Relaxed structures from a DFT study of O2 on N's site in free-standing monolayer h-BN

They can include metastable forms and reference structures, such as a clean host or a free molecule. Learned potentials proposed many of the starting structures, and made any amorphous part.

A slab (B81N80O2, charge -1), relaxed in r2SCAN+rVV10:
163
Lattice="22.4948 0 0 -11.2474 19.4811 0 0 0 16" pbc="T T F"
O -0.28 1.287 6.906
B 21.226 2.08 7.431
N -1.218 3.551 7.634
N 18.75 3.6 7.732
B -2.466 4.285 7.71
N 19.963 1.435 7.778
B 18.743 2.155 7.834
B 17.509 4.321 7.801
N -2.484 5.742 7.791
N 17.503 5.768 7.793
B -3.731 6.472 7.797
B 16.256 6.493 7.836
N -3.739 7.923 7.819
N 16.252 7.939 7.832
B -4.988 8.652 7.822
N -4.992 10.1 7.826
B -6.243 10.83 7.833
B -3.74 10.817 7.848
N -6.246 12.275 7.827
B -7.497 13.009 7.84
B -4.993 12.992 7.837
N -4.993 14.434 7.841
N -7.498 14.451 7.829
B -6.245 15.166 7.83
N -8.751 16.634 7.837
N -6.24 16.605 7.841
B -7.496 17.338 7.85
N -9.997 18.832 7.836
N 16.249 3.61 7.889
B 15.004 4.332 7.921
N 15.001 5.778 7.888
B -1.234 6.454 7.887
B 13.753 6.501 7.93
N -1.24 7.911 7.906
N 13.751 7.947 7.912
B -2.487 8.639 7.862
B 15.003 8.666 7.864
N -2.492 10.089 7.875
N 12.5 10.118 7.941
N 15 10.111 7.854
B -1.243 10.81 7.933
B 13.75 10.842 7.888
N -3.743 12.262 7.855
N -1.245 12.257 7.941
N 13.748 12.286 7.873
B -2.493 12.982 7.9
B 12.498 13.021 7.918
N -2.493 14.427 7.913
N 12.497 14.463 7.903
B -8.752 15.194 7.853
B -3.744 15.154 7.883
N -3.741 16.596 7.908
B -4.993 17.323 7.896
B -10.007 17.403 7.871
N -7.481 18.772 7.916
B 2.503 0.014 7.99
B 5.006 0.007 7.983
B 7.505 0.003 8.006
B 10.002 0.002 8.039
B 19.999 0.013 8.019
B 0.003 0.242 7.998
N 14.993 1.447 8.027
N 17.485 1.446 7.972
B 13.75 2.169 8.024
B 16.247 2.166 7.964
N 13.75 3.614 7.988
B 0.003 4.246 8.005
B 12.502 4.336 8.013
N 0.003 5.72 8.003
N 12.501 5.782 7.992
B 11.252 6.504 8.034
N 11.251 7.949 8.019
B 0.004 8.634 7.994
B 12.501 8.673 7.957
N 0.004 10.085 7.992
B 11.251 10.846 7.991
N 11.251 12.29 7.982
B 0.004 12.979 8
B 10.004 13.021 8.045
N 0.003 14.424 8.01
B -1.245 15.148 7.969
B 11.251 15.209 7.981
N -1.244 16.592 7.989
N 11.251 16.646 7.986
B -2.494 17.317 7.965
B 0.003 17.315 8.036
N -4.986 18.764 7.953
N -2.491 18.76 8.002
N 0.003 18.759 8.049
B 12.5 0.002 8.064
B 14.997 0.003 8.074
B 17.496 0.006 8.06
N 5.017 1.447 8.082
N 7.51 1.446 8.066
N 10.004 1.446 8.064
N 12.499 1.447 8.054
B 6.255 2.166 8.113
B 8.753 2.169 8.084
B 11.252 2.169 8.06
N 8.753 3.614 8.116
N 11.252 3.615 8.058
B 10.001 4.336 8.089
N 10.002 5.782 8.09
B 1.24 6.454 8.117
B 8.75 6.502 8.131
N 1.247 7.91 8.087
N 8.752 7.947 8.121
B 2.494 8.638 8.131
B 7.499 8.666 8.149
B 10.001 8.673 8.064
N 2.499 10.088 8.11
N 7.502 10.111 8.137
N 10.002 10.118 8.052
B 1.251 10.809 8.052
B 3.748 10.816 8.136
B 8.752 10.842 8.095
N 1.252 12.256 8.05
N 3.75 12.262 8.13
N 6.253 12.274 8.148
N 8.754 12.285 8.095
B 2.501 12.982 8.095
B 5.001 12.991 8.147
B 7.504 13.008 8.131
N 2.5 14.426 8.1
N 7.506 14.45 8.144
N 10.005 14.463 8.056
B 1.252 15.148 8.061
B 3.751 15.153 8.132
B 8.759 15.193 8.117
N 1.251 16.592 8.068
N 3.748 16.595 8.13
N 8.759 16.632 8.144
B 2.501 17.317 8.097
B 5.001 17.322 8.139
B 10.014 17.401 8.11
N 2.498 18.76 8.085
N 4.993 18.763 8.102
N 7.489 18.77 8.102
N 2.538 1.436 8.238
B 3.758 2.156 8.204
N 6.253 3.61 8.187
B 7.499 4.332 8.162
N 2.49 5.742 8.224
N 4.999 5.769 8.247
N 7.502 5.778 8.178
B 3.737 6.472 8.223
B 6.246 6.493 8.206
N 3.745 7.923 8.185
N 6.25 7.939 8.187
B 4.994 8.652 8.18
N 5 10.099 8.161
B 6.25 10.829 8.151
N 5 14.433 8.154
B 6.253 15.164 8.161
N 6.248 16.603 8.168
B 7.504 17.336 8.152
N 10.005 18.829 8.158
N 3.751 3.6 8.308
B 2.471 4.286 8.312
B 4.992 4.322 8.251
N 1.223 3.551 8.378
B 1.273 2.08 8.579
O 0.281 1.286 9.094

A slab (B81N80O2, charge -1), relaxed in HSE06:
163
Lattice="22.4557 0 0 -11.2278 19.4472 0 0 0 16" pbc="T T F"
O -0.282 1.279 6.911
B 21.186 2.073 7.429
N -1.219 3.542 7.63
N 18.714 3.591 7.714
B -2.465 4.275 7.702
N 19.924 1.43 7.767
B 18.706 2.149 7.811
N 16.216 3.601 7.849
B 17.475 4.311 7.777
N -2.483 5.729 7.787
N 17.469 5.756 7.778
B -3.728 6.458 7.793
B 16.224 6.479 7.821
N -3.736 7.906 7.826
N 16.22 7.922 7.833
B -4.982 8.634 7.833
N -4.988 10.078 7.847
N -9.983 18.795 7.843
N 17.45 1.44 7.937
B 16.214 2.159 7.919
N 13.721 3.604 7.932
B 14.973 4.321 7.879
N 14.97 5.765 7.858
B -1.235 6.44 7.886
B 13.725 6.487 7.904
N -1.242 7.893 7.912
N 13.723 7.93 7.903
B -2.486 8.62 7.872
B 14.973 8.648 7.868
N -2.491 10.067 7.892
N 14.97 10.091 7.873
B -6.236 10.807 7.857
B -3.738 10.794 7.87
B -1.245 10.787 7.947
B 13.722 10.82 7.908
N -6.238 12.249 7.857
N -3.74 12.237 7.877
N 13.72 12.261 7.903
B -7.488 12.982 7.871
B -4.988 12.965 7.862
B -2.493 12.956 7.914
B 12.473 12.996 7.946
N -7.489 14.422 7.859
N -4.988 14.405 7.861
N -2.493 14.398 7.918
N 12.472 14.435 7.933
B -6.238 15.135 7.853
B -3.741 15.123 7.89
B -8.74 15.164 7.881
N -8.74 16.601 7.859
N -6.233 16.571 7.854
N -3.738 16.563 7.903
B -7.486 17.303 7.864
B -4.988 17.288 7.894
B -2.493 17.283 7.943
B -9.993 17.369 7.887
N -7.471 18.734 7.922
N -4.98 18.727 7.939
B 2.496 0.009 7.993
B 4.995 0.002 7.974
B 7.489 -0.001 7.974
B 9.982 -0.001 7.988
B 12.474 -0.001 8.007
B 14.967 0 8.024
B 17.461 0.003 8.027
B 19.959 0.009 8.009
B 0 0.242 8.001
N 7.493 1.441 8.023
N 9.983 1.441 8.002
N 12.473 1.441 7.988
N 14.962 1.441 7.971
B 8.735 2.162 8.029
B 11.228 2.162 7.995
B 13.721 2.162 7.963
N 11.228 3.605 7.995
B 0 4.236 7.997
B 9.98 4.325 8.034
B 12.476 4.325 7.959
N 0 5.707 7.997
N 9.98 5.768 8.045
N 12.475 5.768 7.952
B 11.228 6.49 7.999
N 11.228 7.933 8.001
B 0 8.616 8
B 12.476 8.655 7.952
N 0 10.064 8.002
N 12.475 10.097 7.952
B 11.228 10.824 8.004
N -1.246 12.231 7.953
N 11.228 12.265 8.004
B 0 12.953 8.004
N 0 14.395 8.004
B -1.247 15.118 7.962
B 1.247 15.118 8.046
B 11.228 15.179 8.004
N -1.246 16.56 7.967
N 1.246 16.56 8.038
N 11.228 16.614 8.003
B 0 17.282 8.001
N -2.49 18.724 7.965
N 0 18.723 7.998
N 2.49 18.724 8.034
N 5.006 1.44 8.062
B 6.241 2.159 8.078
N 6.239 3.601 8.148
N 8.734 3.604 8.061
B 7.482 4.321 8.117
N 7.485 5.765 8.14
B 1.235 6.44 8.11
B 8.731 6.487 8.096
N 1.242 7.893 8.086
N 8.733 7.93 8.1
B 2.486 8.62 8.129
B 7.483 8.648 8.137
B 9.98 8.655 8.053
N 2.491 10.067 8.113
N 7.486 10.091 8.135
N 9.981 10.097 8.055
B 1.245 10.787 8.058
B 3.738 10.794 8.138
B 8.733 10.82 8.1
N 1.246 12.231 8.055
N 3.74 12.237 8.132
N 8.735 12.261 8.107
B 2.493 12.956 8.095
B 4.988 12.965 8.148
B 7.488 12.983 8.139
B 9.983 12.996 8.063
N 2.493 14.398 8.091
N 4.988 14.405 8.149
N 9.984 14.435 8.075
B 3.741 15.123 8.118
B 8.74 15.164 8.128
N 3.738 16.563 8.103
N 8.74 16.601 8.147
B 2.493 17.283 8.06
B 4.988 17.289 8.111
B 7.486 17.303 8.141
B 9.993 17.369 8.118
N 4.98 18.727 8.062
N 7.471 18.734 8.081
N 2.532 1.43 8.23
B 3.75 2.149 8.187
B 4.981 4.311 8.221
N 2.483 5.729 8.21
N 4.987 5.755 8.221
B 3.728 6.458 8.206
B 6.232 6.478 8.179
N 3.736 7.906 8.176
N 6.236 7.922 8.171
B 4.982 8.634 8.172
N 4.988 10.078 8.16
B 6.236 10.807 8.152
N 6.238 12.25 8.153
N 7.489 14.422 8.151
B 6.238 15.135 8.156
N 6.233 16.571 8.152
N 9.983 18.795 8.161
N 3.742 3.591 8.283
B 2.465 4.275 8.294
N 1.219 3.542 8.364
B 1.269 2.073 8.568
O 0.283 1.281 9.089

A slab (B81N80O2, charge -2, net moment 1 μB), relaxed in r2SCAN+rVV10:
163
Lattice="22.4948 0 0 -11.2474 19.4811 0 0 0 16" pbc="T T F"
O -0.003 1.767 6.907
B -1.185 2.227 7.431
N 20.061 1.447 7.632
B 18.8 2.161 7.703
N 18.755 3.612 7.717
N 2.439 1.412 7.836
N 4.965 1.432 7.846
N 7.482 1.438 7.843
N 9.993 1.441 7.842
N 12.503 1.443 7.837
N 15.014 1.445 7.821
N 17.531 1.448 7.787
B 11.246 2.161 7.845
B 13.758 2.162 7.825
B 16.275 2.164 7.791
N -1.258 3.643 7.776
N 13.748 3.606 7.827
N 16.254 3.608 7.777
B -2.492 4.34 7.819
B 15.003 4.326 7.819
B 17.509 4.326 7.779
N -5.001 18.753 7.836
N -2.498 18.757 7.844
B -6.264 19.473 7.848
B -3.757 19.476 7.835
B -1.249 19.479 7.847
B 12.508 0 7.859
B 15.02 0.003 7.867
B 17.538 0.01 7.886
B 3.672 2.135 7.88
B 6.212 2.151 7.867
B 8.732 2.158 7.856
N 6.221 3.596 7.924
N 8.732 3.601 7.891
N 11.241 3.604 7.862
B 7.471 4.316 7.937
B 9.984 4.322 7.898
B 12.494 4.324 7.861
N -2.507 5.785 7.948
N 9.986 5.766 7.946
N 12.491 5.768 7.898
N 14.995 5.771 7.858
N 17.496 5.773 7.855
B -3.749 6.497 7.929
B 11.238 6.487 7.947
B 13.744 6.489 7.902
B 16.248 6.491 7.882
N 16.243 7.936 7.937
B -3.746 15.151 7.931
N -6.244 16.586 7.923
N -3.744 16.592 7.887
N -1.242 16.596 7.905
N 1.261 16.6 7.944
B -5 17.313 7.877
B -2.496 17.316 7.875
B 0.009 17.318 7.902
B 2.515 17.322 7.94
N -7.499 18.744 7.906
N 0.007 18.761 7.864
N 2.515 18.764 7.885
N 5.027 18.769 7.91
B 20.069 0.042 8
B 1.044 2.046 8
N 3.708 3.584 8
B -0.009 4.325 8.017
B 4.953 4.302 7.999
N 7.48 5.761 7.999
B -1.254 6.495 8.039
B 8.731 6.483 7.999
N -3.753 7.943 7.982
N 11.239 7.932 7.999
N 13.741 7.933 7.952
B -5.001 8.659 7.971
B -2.501 8.661 8.034
B 12.491 8.654 7.999
B 14.993 8.655 7.962
N -5 10.103 7.994
N -2.5 10.106 8.041
N 12.492 10.098 8.045
N 14.993 10.099 7.998
B -3.749 10.824 8.011
B 13.743 10.821 8.035
B 16.245 10.822 7.998
N -6.248 12.263 8.001
N -3.746 12.267 7.997
N -1.246 12.27 8.037
B -7.498 12.985 8.026
B -4.997 12.986 7.984
B -2.496 12.989 7.997
B 0.005 12.991 8.042
N -7.495 14.423 8.015
N -4.994 14.427 7.954
N -2.493 14.431 7.958
N 0.008 14.435 7.997
B -6.247 15.149 7.962
B -1.243 15.154 7.952
B 1.259 15.157 7.997
N 3.766 16.604 7.998
B -7.499 17.311 7.959
B 5.022 17.329 7.998
N 7.546 18.786 7.999
B -8.756 19.475 7.983
B 2.435 4.277 8.12
N -0.014 5.779 8.093
N 4.975 5.754 8.075
B 3.72 6.468 8.131
B 6.224 6.476 8.062
N -1.255 7.944 8.074
N 6.236 7.926 8.107
N 8.737 7.929 8.052
B 4.985 8.647 8.142
B 7.485 8.65 8.099
B -0.003 8.659 8.12
B 9.988 8.652 8.051
N 0 10.106 8.109
N 7.493 10.097 8.135
N 9.992 10.097 8.099
B -1.248 10.826 8.064
B 1.251 10.825 8.121
B 3.748 10.824 8.149
B 8.743 10.822 8.136
B 11.243 10.822 8.096
N 1.255 12.271 8.09
N 3.754 12.271 8.132
N 11.245 12.264 8.14
N 13.745 12.263 8.06
B 2.506 12.993 8.093
B 5.005 12.996 8.137
B 12.496 12.99 8.115
N 2.51 14.438 8.051
N 5.011 14.442 8.112
N 12.499 14.429 8.143
B -8.745 15.149 8.069
B 3.762 15.162 8.055
B 6.264 15.17 8.13
N -8.741 16.582 8.051
N 6.271 16.614 8.087
B 7.528 17.348 8.112
N 1.193 3.571 8.164
N 2.473 5.748 8.153
B 1.236 6.484 8.151
N 1.243 7.937 8.162
N 3.736 7.925 8.155
B 2.492 8.653 8.162
N 2.498 10.103 8.152
N 4.995 10.098 8.155
B 6.245 10.823 8.152
N 6.252 12.27 8.16
N 8.748 12.267 8.171
B 7.503 12.998 8.172
B 9.998 12.994 8.179
N 7.509 14.444 8.177
N 10.002 14.436 8.221
B 8.762 15.176 8.207
B 11.252 15.164 8.219
N 8.77 16.622 8.212
B -9.984 17.317 8.18
N -9.971 18.734 8.224
N 11.256 16.601 8.282
B 10.023 17.365 8.296
N 10.035 18.814 8.368
B 0.087 0.025 8.569
O 0.279 1.278 9.093

A slab (B81N80O2, charge +1, net moment 2 μB), relaxed in HSE06:
163
Lattice="22.4557 0 0 -11.2278 19.4472 0 0 0 16" pbc="T T F"
B 12.476 0.001 6.94
B 14.969 0 6.939
N 12.476 1.441 6.944
N 14.971 1.441 6.946
B 13.722 2.161 6.948
N -0.001 14.405 6.949
N 2.495 14.405 6.944
N 4.99 14.405 6.941
N 7.486 14.406 6.948
B -1.249 15.125 6.95
B 1.248 15.126 6.943
B 3.742 15.125 6.939
B 6.237 15.124 6.942
N -1.249 16.566 6.946
N 1.247 16.566 6.937
N 3.743 16.566 6.934
N 6.238 16.566 6.939
B 0 17.286 6.941
B 2.494 17.286 6.935
B 4.989 17.286 6.936
B 7.482 17.282 6.95
N -0.001 18.727 6.941
N 2.495 18.727 6.935
N 4.99 18.727 6.938
B 4.994 0.001 7.031
B 7.487 -0.001 6.978
B 9.981 0 6.951
B 17.461 0 6.95
N 4.994 1.441 7.049
N 7.486 1.441 6.986
N 9.98 1.441 6.956
N 17.467 1.44 6.963
N 19.964 1.436 7
B 6.242 2.16 7.022
B 8.736 2.162 6.973
B 11.229 2.161 6.952
B 16.216 2.162 6.959
B 18.706 2.162 6.992
N 6.238 3.601 7.034
N 8.733 3.602 6.979
N 11.228 3.602 6.957
N 13.724 3.602 6.955
N 16.22 3.601 6.97
N 18.717 3.597 7.013
B 7.489 4.321 7.004
B 9.982 4.322 6.968
B 12.477 4.323 6.957
B 14.97 4.322 6.965
B 17.464 4.321 6.994
N -2.49 5.752 7.041
N 4.99 5.762 7.043
N 7.485 5.762 6.999
N 9.981 5.762 6.97
N 12.476 5.762 6.961
N 14.972 5.762 6.97
N 17.468 5.759 6.998
B -1.249 6.483 7.04
B 3.744 6.486 7.04
B 6.239 6.486 7.011
B 8.736 6.484 6.98
B 11.23 6.483 6.964
B 13.723 6.483 6.965
B 16.218 6.481 6.983
B 18.713 6.477 7.013
N -3.741 7.918 6.999
N -1.248 7.919 7.013
N 1.248 7.921 7.022
N 3.744 7.923 7.009
N 6.238 7.923 6.991
N 8.733 7.923 6.973
N 11.228 7.923 6.963
N 13.724 7.923 6.966
N 16.219 7.921 6.98
B -4.991 8.642 6.985
B -2.495 8.642 6.999
B -0.001 8.643 7.008
B 2.496 8.646 7.005
B 4.993 8.646 6.991
B 7.487 8.644 6.976
B 9.981 8.644 6.965
B 12.477 8.644 6.963
B 14.97 8.642 6.971
N -4.99 10.082 6.977
N -2.496 10.081 6.984
N -0.001 10.081 6.987
N 2.495 10.083 6.983
N 4.991 10.084 6.974
N 7.486 10.084 6.965
N 9.981 10.084 6.961
N 12.476 10.084 6.963
N 14.97 10.084 6.969
B -6.238 10.804 6.971
B -3.744 10.802 6.976
B -1.249 10.804 6.979
B 1.248 10.804 6.978
B 3.743 10.804 6.971
B 6.239 10.805 6.964
B 8.734 10.805 6.96
B 11.228 10.804 6.962
B 13.722 10.804 6.966
N -6.239 12.245 6.969
N -3.744 12.244 6.968
N -1.249 12.243 6.966
N 1.247 12.243 6.963
N 3.742 12.244 6.957
N 6.238 12.245 6.953
N 8.733 12.245 6.955
N 11.228 12.246 6.963
N 13.722 12.246 6.969
B -7.487 12.965 6.972
B -4.992 12.965 6.967
B -2.496 12.964 6.963
B -0.001 12.964 6.959
B 2.494 12.965 6.954
B 4.991 12.965 6.95
B 7.486 12.964 6.952
B 9.98 12.964 6.96
B 12.475 12.965 6.971
N -7.489 14.409 6.979
N -4.993 14.406 6.966
N -2.497 14.405 6.956
N 9.981 14.407 6.965
N 12.474 14.408 6.983
B -6.239 15.126 6.976
B -3.744 15.124 6.96
B 8.732 15.123 6.957
B 11.227 15.124 6.983
B 13.719 15.128 6.993
N -8.739 16.575 7.019
N -6.241 16.568 6.984
N -3.745 16.567 6.961
N 8.733 16.568 6.96
N 11.226 16.571 7.003
B -7.486 17.285 7.013
B -4.991 17.286 6.978
B -2.495 17.287 6.955
B 9.977 17.279 6.987
B 12.468 17.292 7.041
N -7.487 18.729 7.045
N -4.992 18.728 6.991
N -2.496 18.727 6.958
N 7.484 18.726 6.955
N 9.978 18.732 6.998
B 8.722 19.441 6.982
B 2.502 0.002 7.131
O -0.042 1.416 7.085
B 3.753 2.154 7.147
B 21.184 2.157 7.067
N -1.237 3.58 7.109
N 3.743 3.601 7.149
B 0.005 4.326 7.148
B 4.996 4.325 7.075
B 19.962 4.313 7.056
N 0 5.759 7.071
N 2.497 5.765 7.07
B 1.251 6.486 7.058
N -9.993 18.746 7.097
B 11.212 19.428 7.062
N 2.512 1.429 7.223
N 1.247 3.621 7.235
B 2.495 4.334 7.158
B 1.314 2.196 7.667
O 1.235 2.143 9.066

A slab (B81N80O2, net moment 1 μB), relaxed in HSE06:
163
Lattice="22.4557 0 0 -11.2278 19.4472 0 0 0 16" pbc="T T F"
O -0.367 1.161 6.92
B 21.156 2.063 7.48
N -1.215 3.515 7.666
B 19.986 4.27 7.747
N 19.895 1.432 7.799
N 18.708 3.592 7.789
N -2.48 5.717 7.813
N 17.467 5.755 7.836
B -3.728 6.456 7.829
B 18.674 2.164 7.883
N 16.212 3.603 7.932
B 17.464 4.319 7.85
N 14.97 5.766 7.92
B -1.233 6.437 7.895
B 16.22 6.482 7.874
N -3.734 7.901 7.852
N -1.24 7.886 7.917
N 13.723 7.932 7.935
N 16.22 7.922 7.872
B -4.982 8.633 7.863
B -2.485 8.618 7.888
B 14.973 8.649 7.899
N -4.986 10.077 7.875
N -2.49 10.063 7.911
N 14.971 10.091 7.893
B -6.234 10.807 7.882
B -3.736 10.792 7.897
B 13.724 10.818 7.915
N -3.739 12.236 7.914
N -6.238 12.25 7.886
N 13.721 12.262 7.904
B -7.485 12.981 7.892
B -4.986 12.964 7.904
B 12.476 12.99 7.927
N -7.489 14.425 7.894
N -4.988 14.406 7.919
N 12.472 14.437 7.914
B -6.234 15.135 7.914
B -8.734 15.163 7.901
N -8.739 16.607 7.911
N -6.232 16.573 7.943
N 11.226 16.62 7.948
B -9.976 17.372 7.917
N -9.973 18.802 7.945
B 19.911 0.03 8.013
N 17.439 1.443 8.021
B 13.713 2.166 8.048
B 16.197 2.167 8.005
N 13.719 3.607 8.011
B 0.007 4.236 8.019
B 12.473 4.329 8.027
B 14.966 4.327 7.954
N 0.003 5.697 8.001
N 12.475 5.77 8.004
B 11.228 6.492 8.036
B 13.723 6.49 7.952
N 11.229 7.934 8.018
B 0.002 8.613 7.998
B 12.476 8.655 7.967
N 0.002 10.06 8.003
N 9.982 10.098 8.033
N 12.476 10.098 7.951
B -1.243 10.785 7.961
B 11.229 10.821 7.984
N -1.245 12.229 7.978
N 11.229 12.267 7.969
B -2.491 12.955 7.953
B 0.001 12.952 8.025
B 9.983 12.987 8.012
N -2.492 14.397 7.973
N 0.002 14.395 8.04
N 9.985 14.437 8.011
B -3.739 15.123 7.958
B -1.246 15.118 8.016
B 11.231 15.164 7.954
N -3.737 16.563 7.989
N -1.245 16.56 8.037
B -7.478 17.304 7.958
B -4.983 17.289 7.993
B -2.491 17.283 8.028
B 9.991 17.327 8.046
B 2.516 0.013 8.132
B 5.006 0.004 8.1
B 7.494 0.001 8.078
B 9.982 0 8.076
B 12.47 0.001 8.087
B 14.957 0.003 8.102
B 17.441 0.009 8.099
B 0.045 0.258 8.078
N 7.496 1.442 8.122
N 9.983 1.442 8.09
N 12.471 1.442 8.073
N 14.957 1.443 8.06
B 8.738 2.164 8.115
B 11.226 2.165 8.077
N 8.737 3.606 8.131
N 11.228 3.607 8.068
B 9.981 4.328 8.096
N 9.982 5.771 8.087
B 1.24 6.439 8.111
B 8.734 6.489 8.121
N 1.244 7.888 8.079
N 8.735 7.932 8.102
B 2.49 8.62 8.117
B 7.485 8.648 8.125
B 9.981 8.655 8.051
N 2.494 10.065 8.098
N 4.99 10.079 8.135
N 7.488 10.092 8.107
B 1.247 10.785 8.054
B 3.74 10.793 8.118
B 6.237 10.806 8.121
B 8.735 10.817 8.066
N 1.248 12.23 8.059
N 3.743 12.237 8.115
N 6.241 12.25 8.117
N 8.737 12.262 8.059
B 2.494 12.954 8.094
B 4.99 12.963 8.125
B 7.488 12.977 8.096
N 2.496 14.398 8.104
N 4.992 14.406 8.136
N 7.492 14.423 8.109
B 1.247 15.118 8.08
B 3.74 15.122 8.13
B 6.237 15.13 8.138
B 8.738 15.151 8.075
N 1.247 16.56 8.09
N 3.74 16.564 8.139
N 8.742 16.602 8.099
B 0 17.282 8.069
B 2.49 17.284 8.115
B 4.982 17.289 8.149
B 7.478 17.298 8.146
N -7.467 18.735 8.054
N -4.978 18.727 8.053
N -2.489 18.725 8.059
N 0 18.724 8.078
N 2.488 18.725 8.107
N 4.976 18.729 8.131
N 7.466 18.739 8.132
N 9.978 18.804 8.136
N 5.012 1.441 8.182
B 6.251 2.163 8.175
N 6.244 3.603 8.218
B 7.488 4.325 8.175
N 2.488 5.729 8.219
N 4.991 5.758 8.241
N 7.488 5.767 8.172
B 3.735 6.462 8.212
B 6.237 6.482 8.194
N 3.739 7.906 8.166
N 6.239 7.924 8.164
B 4.986 8.635 8.157
N 6.238 16.574 8.159
B 3.768 2.156 8.297
N 3.748 3.595 8.345
B 2.48 4.286 8.327
B 4.992 4.318 8.272
N 2.542 1.433 8.373
N 1.227 3.544 8.394
B 1.295 2.104 8.642
O 0.242 1.319 9.08

A slab (B81N80O2, net moment 1 μB), relaxed in HSE06:
163
Lattice="22.4557 0 0 -11.2278 19.4472 0 0 0 16" pbc="T T F"
N 9.985 1.438 6.923
N 12.48 1.438 6.89
N 14.974 1.437 6.879
N 17.468 1.435 6.895
N 19.961 1.429 6.946
B 11.232 2.159 6.91
B 13.726 2.158 6.888
B 16.219 2.157 6.892
B 18.71 2.157 6.931
N 11.234 3.599 6.917
N 13.729 3.598 6.897
N 16.225 3.597 6.904
B 9.986 4.32 6.939
B 12.481 4.319 6.908
B 14.976 4.318 6.902
B 17.473 4.316 6.928
N 9.987 5.761 6.937
N 12.482 5.76 6.912
N 14.978 5.758 6.908
N 17.474 5.755 6.93
B -3.731 6.471 6.945
B 11.234 6.48 6.922
B 13.729 6.48 6.909
B 16.226 6.478 6.916
N -3.734 7.913 6.926
N -1.241 7.912 6.939
N 8.74 7.922 6.935
N 11.235 7.921 6.918
N 13.73 7.92 6.91
N 16.225 7.918 6.913
B -4.982 8.637 6.915
B -2.487 8.635 6.923
B 0.007 8.636 6.934
B 2.501 8.638 6.943
B 4.996 8.64 6.942
B 7.491 8.641 6.932
B 9.986 8.641 6.92
B 12.482 8.641 6.912
B 14.977 8.64 6.911
N -4.985 10.079 6.908
N -2.49 10.077 6.905
N 0.004 10.077 6.906
N 2.5 10.079 6.909
N 4.995 10.081 6.91
N 7.491 10.082 6.91
N 9.986 10.083 6.91
N 12.481 10.083 6.911
N 14.976 10.082 6.91
B -6.232 10.802 6.909
B -3.737 10.799 6.903
B -1.243 10.798 6.898
B 1.252 10.798 6.897
B 3.747 10.799 6.898
B 6.243 10.8 6.9
B 8.738 10.802 6.904
B 11.234 10.803 6.91
B 13.729 10.803 6.913
N -6.235 12.244 6.912
N -3.74 12.241 6.899
N -1.245 12.24 6.887
N 1.251 12.24 6.879
N 3.746 12.24 6.878
N 6.242 12.242 6.883
N 8.738 12.243 6.895
N 11.233 12.245 6.911
N 13.727 12.245 6.92
B -7.482 12.967 6.923
B -4.987 12.964 6.909
B -2.492 12.961 6.892
B 0.003 12.96 6.879
B 2.498 12.96 6.873
B 4.993 12.96 6.874
B 7.489 12.961 6.884
B 9.985 12.963 6.904
B 12.48 12.966 6.923
N -7.485 14.409 6.938
N -4.989 14.405 6.916
N -2.493 14.402 6.893
N 0.002 14.401 6.874
N 2.498 14.401 6.863
N 4.993 14.401 6.863
N 7.488 14.402 6.878
N 9.985 14.406 6.908
N 12.478 14.408 6.94
B -6.236 15.129 6.936
B -3.741 15.125 6.909
B -1.246 15.122 6.885
B 1.249 15.121 6.867
B 3.744 15.121 6.86
B 6.239 15.12 6.867
B 8.735 15.12 6.894
B 11.232 15.127 6.936
N -3.741 16.565 6.921
N -1.246 16.563 6.889
N 1.25 16.562 6.867
N 3.745 16.562 6.857
N 6.239 16.561 6.864
N 8.734 16.563 6.898
B -2.493 17.285 6.911
B 0.002 17.283 6.881
B 2.496 17.282 6.863
B 4.99 17.281 6.86
B 7.484 17.279 6.882
B 9.98 17.278 6.936
N -2.492 18.725 6.924
N 0.003 18.724 6.888
N 2.497 18.723 6.867
N 4.991 18.722 6.865
N 7.484 18.721 6.888
N 9.975 18.724 6.949
B -1.245 19.445 6.911
B 1.249 19.444 6.881
B 3.743 19.444 6.869
B 6.235 19.442 6.881
B 8.724 19.437 6.925
B 4.994 0.003 7.034
B 7.488 -0.001 6.96
O -0.059 1.401 7.05
N 7.492 1.439 6.977
B 21.192 2.144 7.028
B 6.245 2.161 7.031
B 8.738 2.159 6.954
N 6.246 3.601 7.048
N 8.739 3.6 6.962
N 18.723 3.592 6.952
B -2.48 4.304 7.004
B 7.491 4.32 6.998
N -2.483 5.745 6.981
N 0.008 5.751 7.029
N 4.999 5.762 7.043
N 7.493 5.761 6.985
B -1.236 6.471 6.98
B 1.256 6.476 7.019
B 3.751 6.481 7.02
B 6.244 6.48 6.994
B 8.739 6.481 6.952
N 1.253 7.917 6.96
N 3.749 7.921 6.963
N 6.244 7.921 6.954
B -8.732 15.133 6.957
N -8.737 16.577 6.995
N -6.239 16.569 6.956
N 11.229 16.571 6.96
B -9.983 17.3 7.015
B -7.485 17.294 6.996
B -4.989 17.288 6.951
N -7.486 18.732 7.044
N -4.987 18.727 6.977
B 11.21 19.434 7.032
N 5 1.44 7.069
N -1.229 3.571 7.078
B 0.025 4.312 7.147
B 4.997 4.32 7.101
N 2.505 5.763 7.058
N -9.993 18.75 7.088
B 2.503 0.019 7.157
B 3.756 2.158 7.201
N 3.756 3.604 7.207
B 2.505 4.328 7.194
N 2.524 1.432 7.312
N 1.259 3.624 7.304
B 1.365 2.226 7.783
O 1.121 2.106 9.143
